Relaxed structures: P21/c As2Se3(010) on P21/c HfO2(10-1)

2 cells of As2Se3(010) on 3 of HfO2(10-1), with [100] along [111]; the film is strained by +3.9% and −4.2% in the plane and −0.3% along its normal. The learned potential PET-MAD placed the film on the substrate, for up to three pairs of terminations. DFT then relaxed up to 6 Å on each side of the interface, with the rest of the substrate held and the rest of the film rigid, and the same atoms of each slab alone.

The interface (40 As, 60 Hf, 120 O and 60 Se atoms), relaxed in r2SCAN+rVV10:
280
Lattice="5.1704 6.7011 0 -10.3409 6.7011 0 0 0 57.6" pbc="T T F"
O -5.58 5.865 6.706
O -0.41 5.865 6.706
O -5.58 12.566 6.706
Hf -0.172 0.942 7.643
O -1.224 2.889 7.614
Hf -5.342 7.643 7.643
Hf -0.172 7.643 7.643
O -6.394 9.59 7.614
O -1.224 9.59 7.614
O 1.231 2.549 7.827
O -3.94 9.25 7.827
O 1.231 9.25 7.827
Hf -5.08 4.399 8.022
Hf 0.091 4.399 8.022
Hf -5.08 11.1 8.022
O -9.373 6.367 8.665
O -4.202 6.368 8.665
O 0.968 6.367 8.665
O -6.844 7.423 8.873
O -1.673 7.423 8.873
O 3.497 7.423 8.873
Hf -2.427 2.687 9.313
Hf -7.597 9.388 9.313
Hf -2.427 9.388 9.313
O -6.49 4.677 9.517
O -1.319 4.677 9.517
O -6.49 11.378 9.517
O -3.838 4.205 9.854
O 1.332 4.205 9.854
O -3.838 10.906 9.854
Hf -7.963 6.146 10.067
Hf -2.792 6.146 10.067
Hf 2.378 6.146 10.067
O -8.628 8.094 10.594
O -3.457 8.094 10.594
O 1.713 8.094 10.594
O -0.878 2.514 10.787
O -6.049 9.215 10.787
O -0.878 9.215 10.787
Hf -5.387 4.398 11.431
Hf -0.217 4.398 11.431
Hf -5.387 11.099 11.431
O -6.411 6.389 11.583
O -1.241 6.389 11.583
O 3.93 6.389 11.583
O -9.086 5.922 11.852
O -3.916 5.922 11.852
O 1.255 5.922 11.852
Hf 0.209 1.22 11.959
Hf -4.961 7.921 11.959
Hf 0.209 7.921 11.959
O -4.323 3.136 12.623
O 0.848 3.136 12.623
O -4.323 9.838 12.623
O -1.737 4.235 12.786
O -6.908 10.936 12.786
O -1.737 10.936 12.786
Hf -7.542 6.173 13.42
Hf -2.371 6.173 13.42
Hf 2.799 6.173 13.42
O -1.334 1.446 13.56
O -6.504 8.147 13.56
O -1.334 8.147 13.56
O -9.007 7.668 13.823
O -3.837 7.668 13.823
O 1.334 7.668 13.823
Hf -2.799 2.941 13.963
Hf -7.97 9.642 13.963
Hf -2.799 9.642 13.963
O -3.433 4.879 14.597
O 1.737 4.879 14.597
O -3.433 11.58 14.597
O -6.018 5.977 14.76
O -0.848 5.977 14.76
O 4.323 5.977 14.76
Hf -0.214 1.214 15.395
Hf -5.384 7.915 15.395
Hf -0.214 7.915 15.395
O -1.252 3.188 15.535
O -6.422 9.889 15.535
O -1.251 9.889 15.535
O -3.919 2.709 15.797
O 1.252 2.709 15.797
O -3.919 9.41 15.797
Hf -4.956 4.683 15.937
Hf 0.214 4.683 15.937
Hf -4.956 11.385 15.937
O -9.493 6.621 16.572
O -4.323 6.621 16.572
O 0.848 6.621 16.572
O -6.908 7.72 16.735
O -1.737 7.72 16.735
O 3.433 7.72 16.735
Hf -2.371 2.956 17.369
Hf -7.542 9.657 17.369
Hf -2.371 9.657 17.369
O -6.504 4.93 17.509
O -1.334 4.93 17.509
O -6.504 11.631 17.509
O -3.837 4.452 17.772
O 1.334 4.452 17.772
O -3.837 11.153 17.772
Hf -7.97 6.426 17.912
Hf -2.799 6.426 17.912
Hf 2.371 6.426 17.912
O -8.604 8.363 18.546
O -3.433 8.363 18.546
O 1.737 8.363 18.546
O -0.848 2.761 18.709
O -6.018 9.462 18.709
O -0.848 9.462 18.709
Hf -5.384 4.698 19.343
Hf -0.214 4.698 19.343
Hf -5.385 11.399 19.343
O -6.422 6.673 19.484
O -1.251 6.673 19.484
O 3.919 6.673 19.484
O -9.089 6.194 19.746
O -3.919 6.194 19.746
O 1.252 6.194 19.746
Hf 0.214 1.467 19.886
Hf -4.956 8.168 19.886
Hf 0.214 8.168 19.886
O -4.323 3.404 20.521
O 0.848 3.404 20.521
O -4.323 10.106 20.521
O -6.908 4.503 20.683
O -1.737 4.503 20.683
O 3.433 4.503 20.683
Hf -7.549 6.434 21.339
Hf -2.38 6.429 21.333
Hf 2.787 6.42 21.349
O -1.335 1.694 21.457
O -6.499 8.426 21.451
O -1.332 8.416 21.48
O -9 7.946 21.725
O 1.322 7.927 21.727
O -3.823 7.957 21.722
Hf -2.801 3.208 21.846
Hf 2.371 3.232 21.86
Hf -2.805 9.948 21.865
O -3.47 5.118 22.46
O 1.686 5.122 22.493
O -3.449 11.84 22.511
O -6.025 6.283 22.684
O 4.285 6.254 22.748
O -0.963 6.267 22.792
Hf -0.203 1.485 23.269
Hf -5.349 8.213 23.253
Hf -0.246 8.17 23.318
O -1.242 3.404 23.423
O -6.398 10.141 23.42
O -1.25 10.134 23.465
O -3.899 2.935 23.703
O 1.29 2.953 23.765
O -3.882 9.695 23.797
Hf -4.972 4.965 23.879
Hf 0.176 4.941 23.969
Hf -4.983 11.668 23.999
O -9.357 6.933 24.425
O -4.159 6.926 24.386
O 0.912 6.889 24.392
O -6.711 8.003 24.712
O -1.512 1.274 24.792
O -1.584 8.066 24.909
Hf -2.508 3.194 25.231
Hf -7.616 9.978 25.243
O -6.507 5.206 25.348
Hf -2.4 10.069 25.278
O -1.357 5.088 25.442
O 3.841 5.068 25.433
O -3.806 4.724 25.544
O 1.372 4.742 25.645
Hf -2.741 6.571 25.7
Hf -7.906 6.74 25.725
Hf 2.384 6.709 25.728
O -3.77 11.49 25.732
O 1.848 8.552 26.396
O -8.15 8.557 26.619
O -3.361 8.609 26.611
Se -1.001 10.133 27.758
Se -4.504 6.287 27.862
As -4.555 8.699 27.931
Se 0.031 3.399 28.156
Se 3.162 6.331 28.273
As -7.265 5.438 28.712
Se -0.596 6.614 28.653
As 2.374 3.481 28.874
Se -3.154 3.409 28.994
As 0.468 0.619 29.156
As -1.115 8.716 29.722
Se -4.237 11.685 29.764
As 1.587 6.841 29.948
As -3.77 5.521 30.044
Se -7.644 8.129 30.097
Se -3.464 8.702 30.15
As -1.073 3.589 30.256
Se -6.061 5.23 30.786
Se 1.926 4.645 30.964
Se -0.732 1.307 31.126
Se -3.727 3.14 32.744
Se -1.142 6.49 32.744
Se -8.394 6.072 33.022
Se -5.809 9.423 33.022
As -0.631 4.273 33.627
As 1.954 7.624 33.627
As -8.098 9.156 33.807
As -5.513 12.507 33.807
Se -4.95 6.226 33.856
Se -2.364 9.577 33.856
Se -1.068 1.196 34.832
Se 1.518 4.547 34.832
As -4.218 4.137 34.88
As -1.632 7.487 34.88
As -7.103 5.946 35.057
As -4.518 9.296 35.057
Se -1.927 4.397 35.659
Se 0.658 7.747 35.659
Se -7.603 8.165 35.943
Se -5.018 11.516 35.943
Se -4.414 6.229 37.725
Se -1.829 9.58 37.725
Se 0.243 3.305 38.007
Se 2.828 6.656 38.007
As -7.519 5.096 38.605
As -4.934 8.446 38.605
As -0.051 0.216 38.786
Se -3.2 3.147 38.836
As 2.534 3.567 38.786
Se -0.615 6.498 38.836
Se -7.085 8.175 39.812
Se -4.5 11.526 39.812
As -3.925 5.237 39.865
As -1.34 8.587 39.865
As -1.052 3.423 40.043
As 1.533 6.774 40.043
Se -6.22 4.977 40.638
Se -3.634 8.327 40.638
Se -0.535 1.207 40.927
Se 2.051 4.558 40.927
Se -3.727 3.14 42.699
Se -1.142 6.49 42.699
Se -8.394 6.072 42.978
Se -5.809 9.423 42.978
As -0.631 4.273 43.583
As 1.954 7.624 43.583
Se -4.95 6.226 43.812
As -8.098 9.156 43.763
Se -2.364 9.577 43.812
As -5.513 12.507 43.763
Se -1.068 1.196 44.788
As -4.218 4.137 44.836
Se 1.518 4.547 44.788
As -1.632 7.487 44.836
As -7.103 5.946 45.013
As -4.518 9.296 45.013
Se -1.927 4.397 45.615
Se 0.658 7.747 45.615
Se -7.603 8.165 45.899
Se -5.018 11.516 45.899
Se -4.479 6.41 47.75
Se -1.894 9.761 47.75
Se 0.238 3.428 47.945
Se 2.823 6.779 47.945
As -7.555 5.274 48.681
As -4.969 8.624 48.681
As -0.068 0.366 48.783
Se -3.241 3.306 48.805
As 2.518 3.717 48.783
Se -0.655 6.657 48.805
As -3.964 5.388 49.846
As -1.379 8.739 49.846
Se -7.107 8.339 49.851
Se -4.522 11.69 49.851
As -1.065 3.588 49.962
As 1.52 6.939 49.962
Se -6.238 5.098 50.687
Se -3.653 8.448 50.687
Se -0.597 1.382 50.872
Se 1.988 4.732 50.872

The strained slab of P21/c As2Se3(010) alone (40 As and 60 Se atoms), relaxed in r2SCAN+rVV10:
100
Lattice="5.1704 6.7011 0 -10.3409 6.7011 0 0 0 38.4" pbc="T T F"
Se -4.476 6.298 7.655
Se -1.891 9.649 7.655
Se 0.195 3.335 7.865
Se 2.781 6.686 7.866
As -7.565 5.144 8.551
As -4.979 8.495 8.551
As -0.108 0.244 8.703
Se -3.234 3.211 8.672
As 2.477 3.594 8.703
Se -0.649 6.561 8.672
As -3.968 5.282 9.748
As -1.382 8.632 9.748
Se -7.129 8.221 9.754
Se -4.544 11.571 9.754
As -1.124 3.492 9.875
As 1.461 6.843 9.875
Se -6.248 4.993 10.566
Se -3.663 8.343 10.566
Se -0.601 1.28 10.791
Se 1.984 4.63 10.791
Se -3.754 3.039 12.623
Se -1.169 6.39 12.623
Se -8.421 5.972 12.902
Se -5.836 9.322 12.902
As -0.658 4.173 13.507
As 1.927 7.523 13.507
Se -4.977 6.126 13.736
As -8.125 9.056 13.686
Se -2.391 9.476 13.736
As -5.54 12.406 13.686
Se -1.095 1.096 14.712
Se 1.491 4.446 14.712
As -4.245 4.037 14.76
As -1.659 7.387 14.76
As -7.13 5.845 14.936
As -4.545 9.196 14.936
Se -1.954 4.296 15.538
Se 0.631 7.647 15.538
Se -7.63 8.065 15.823
Se -5.045 11.415 15.823
Se -4.441 6.129 17.605
Se -1.856 9.479 17.605
Se 0.216 3.205 17.887
Se 2.801 6.556 17.887
As -7.546 4.995 18.485
As -4.961 8.346 18.485
As -0.078 0.115 18.665
Se -3.227 3.046 18.715
As 2.507 3.466 18.665
Se -0.642 6.397 18.715
As -3.952 5.136 19.744
Se -7.112 8.075 19.692
As -1.367 8.487 19.744
Se -4.527 11.425 19.692
As -1.079 3.323 19.923
As 1.506 6.673 19.923
Se -6.247 4.876 20.517
Se -3.661 8.227 20.517
Se -0.562 1.107 20.806
Se 2.024 4.457 20.806
Se -3.754 3.039 22.579
Se -1.169 6.39 22.579
Se -8.421 5.972 22.857
Se -5.836 9.322 22.857
As -0.658 4.173 23.463
As 1.927 7.523 23.463
As -8.125 9.056 23.642
As -5.54 12.406 23.642
Se -4.977 6.126 23.692
Se -2.391 9.476 23.692
Se -1.095 1.096 24.668
As -4.245 4.037 24.716
Se 1.491 4.446 24.668
As -1.659 7.387 24.716
As -7.13 5.845 24.892
As -4.545 9.196 24.892
Se -1.954 4.296 25.494
Se 0.631 7.647 25.494
Se -7.63 8.065 25.779
Se -5.045 11.415 25.779
Se -4.506 6.31 27.629
Se -1.921 9.66 27.629
Se 0.211 3.328 27.824
Se 2.796 6.678 27.824
As -7.582 5.173 28.56
As -4.996 8.524 28.56
As -0.095 0.266 28.662
Se -3.268 3.206 28.685
As 2.491 3.616 28.662
Se -0.682 6.556 28.685
As -3.991 5.288 29.726
Se -7.134 8.239 29.731
As -1.406 8.638 29.726
Se -4.549 11.589 29.731
As -1.092 3.488 29.842
As 1.493 6.838 29.842
Se -6.265 4.998 30.566
Se -3.68 8.348 30.566
Se -0.624 1.281 30.751
Se 1.961 4.632 30.751
